Tetragonal CaRhSiN from first principles

The starting structure is a guess, made by putting other elements into another crystal's structure, and relaxing or resizing it with learned potentials.

We optimised the atoms and lattice with plane-wave r2SCAN in our DFT code, keeping the symmetry. For comparison we relaxed it with PBEsol (our DFT code) and the machine-learned potential MACE-MPA-0.

Computing times, on virtual CPUs of a shared AMD EPYC server
Method | k-points | One run
r2SCAN (our DFT code) | 10×10×5 | 50 s on 1 CPU
r2SCAN (VASP) | 10×10×5 | not given
PBEsol (our DFT code) | 10×10×5 | 32 s on 1 CPU
r2SCAN+D3(BJ) (our DFT code) | 10×10×5 | 33 s on 1 CPU
HSE06 (our DFT code) | 10×10×5 | 54 s on 8 CPUs
HISS+SOC (our DFT code) | 10×10×5 | 3.4 min on 16 CPUs
MACE-MPA-0 | n/a | under 1 s on 1 CPU
PBEsol+DMFT (w2dynamics) | 10×10×4 | not given
One run is the wall time to compute the 8-atom cell from scratch, at fixed geometry with those k-points, plus any analysis of its bands, orbitals and charges, which differs between methods. DMFT's k-points and times are for primitive cells, which can have fewer atoms, and one run covers its bands and all the iterations of its loop.

The density of states is a broadened average over interpolated bands, and can be 20% or more from the value at the Fermi level itself.

The crystal is tetragonal, P4/nmm (No. 129, origin choice 1), with a = 3.888 Å, c = 8.271 Å. Its sites are N 2c (0, 1/2, 0.360); Si 2c (0, 1/2, 0.157); Ca 2c (1/2, 0, 0.359); Rh 2a (0, 0, 0).

Property | r2SCAN | PBEsol | MACE-MPA-0
Formation energy (eV/atom) | −1.192 | −1.112 | −1.062
Volume per atom (Å³) | 15.63 | 15.41 | 15.74
Bulk modulus (GPa) | n/a | 127 | 109
Density of states at E_F (states/eV per atom) | 0.16 | 0.18 | n/a
Shear modulus (GPa) | n/a | 59 | 49
Debye temperature from elasticity (K) | n/a | 460 | 422
Highest phonon at Γ (cm⁻¹) | n/a | 970 | 857

It has no band gap in r2SCAN. It has none in HSE06 or HISS+SOC either. Dynamical mean-field theory (PBEsol+DMFT in w2dynamics; U = 4.5 eV and J = 0.67 eV on Rh d; a static U of 6 eV on N p) describes the paramagnet at 600 K. Such results depend on U and J, and some true Mott insulators stay metals. The paramagnet is a Fermi liquid. It has a mass enhancement of 1.0 and no large unscreened d moment.

At 0 K, PBEsol finds no imaginary vibration at the zone centre.